Relaxed structures: In0.5625Al0.0625Ga0.375As/InP on InP(110)

Each layer is strained to the substrate's lattice, and an alloy is one quasirandom cell.

A superlattice of the two layers (Al2As32Ga12In50P32), relaxed in r2SCAN:
128
Lattice="8.3226 0 0 0 11.77 0 0 0 33.3322" pbc="T T T"
In 0.025 0.022 1.018
In 4.145 0.016 1.019
As 2.183 4.475 1.028
As 6.136 4.518 1.02
In 0.017 5.953 1.009
Ga 4.138 5.951 1.034
As 6.243 10.272 1.022
As 2.09 10.198 1.145
As 8.319 1.535 3.145
As 0.098 7.486 3.132
In 2.14 3.012 3.207
In 6.176 3.018 3.164
As 4.063 7.293 3.15
Ga 2.135 8.834 3.196
In 6.187 8.852 3.212
As 4.161 1.367 3.261
As 6.141 4.604 5.233
In 0.033 5.987 5.257
Ga 4.125 5.987 5.273
As 2.189 10.228 5.26
In 0.041 11.767 5.262
Al 4.126 11.752 5.283
As 2.179 4.494 5.369
As 6.14 10.35 5.378
As 4.053 1.489 7.23
As 0.11 1.635 7.313
Ga 2.138 3.019 7.325
In 6.192 3.019 7.306
As 4.157 7.408 7.323
As 8.317 7.585 7.311
Ga 2.122 8.845 7.324
Ga 6.193 8.859 7.33
As 2.188 4.457 9.323
As 6.238 10.26 9.327
In 0.044 0.007 9.368
In 4.13 0.002 9.384
As 6.133 4.57 9.414
In 0.032 5.978 9.377
Ga 4.124 5.973 9.365
As 2.098 10.153 9.418
As 8.316 1.533 11.486
In 2.134 3.021 11.538
In 6.179 3.029 11.53
As 4.053 7.295 11.475
As 0.102 7.475 11.519
Ga 2.129 8.829 11.509
In 6.19 8.845 11.537
As 4.16 1.376 11.608
In 0.04 0 13.596
As 6.139 4.605 13.612
Ga 4.119 5.994 13.591
As 2.182 10.238 13.562
Al 4.126 11.757 13.624
As 2.176 4.484 13.726
In 0.033 5.994 13.651
As 6.145 10.352 13.706
As 4.055 1.476 15.582
As 4.159 7.468 15.584
Ga 2.11 8.886 15.645
As 0.104 1.594 15.666
Ga 2.121 2.999 15.691
In 6.204 2.991 15.667
As 8.319 7.581 15.716
Ga 6.207 8.897 15.688
P 2.091 4.349 17.636
P 2.09 10.203 17.624
P 6.235 10.236 17.64
In 0.02 5.864 17.72
In 4.148 5.867 17.697
In 0.018 11.701 17.701
In 4.147 11.702 17.707
P 6.24 4.422 17.754
In 2.078 2.89 19.743
In 6.246 8.778 19.747
P 0.001 1.406 19.783
P 4.162 1.419 19.774
In 6.247 2.89 19.789
P 0.007 7.308 19.811
P 4.157 7.316 19.789
In 2.079 8.781 19.754
P 2.082 4.358 21.834
P 6.243 10.248 21.837
P 2.082 10.252 21.842
P 6.243 4.361 21.869
In 0.002 5.831 21.877
In 4.161 5.834 21.865
In 0.001 11.722 21.872
In 4.163 11.723 21.858
P 0.001 1.425 23.949
P 4.162 1.422 23.939
In 2.083 2.896 23.925
In 6.241 2.894 23.948
P 0.002 7.312 23.944
In 2.083 8.781 23.931
In 6.24 8.778 23.924
P 4.161 7.304 23.951
P 2.081 4.367 26.008
P 6.242 4.371 26.024
In 0.002 5.841 26.02
In 4.16 5.844 26.045
P 2.083 10.246 26.021
P 6.241 10.25 26.006
In 0.002 11.718 26.025
In 4.16 11.72 26.017
P 0.001 1.414 28.109
P 4.161 1.418 28.099
In 2.081 2.888 28.082
In 6.241 2.887 28.091
P 0 7.32 28.091
P 4.161 7.313 28.14
In 2.083 8.789 28.115
In 6.24 8.787 28.092
P 2.082 4.375 30.148
P 6.241 4.368 30.159
In 4.163 5.835 30.228
In 8.321 5.831 30.153
P 6.236 10.25 30.179
P 2.085 10.252 30.212
In 4.162 11.724 30.186
In 8.321 11.725 30.205
In 2.093 2.925 32.232
P 0.001 7.319 32.208
In 6.224 8.743 32.235
P 4.157 1.446 32.253
P 0.004 1.47 32.262
In 6.227 2.928 32.253
In 2.095 8.751 32.278
P 4.157 7.251 32.37
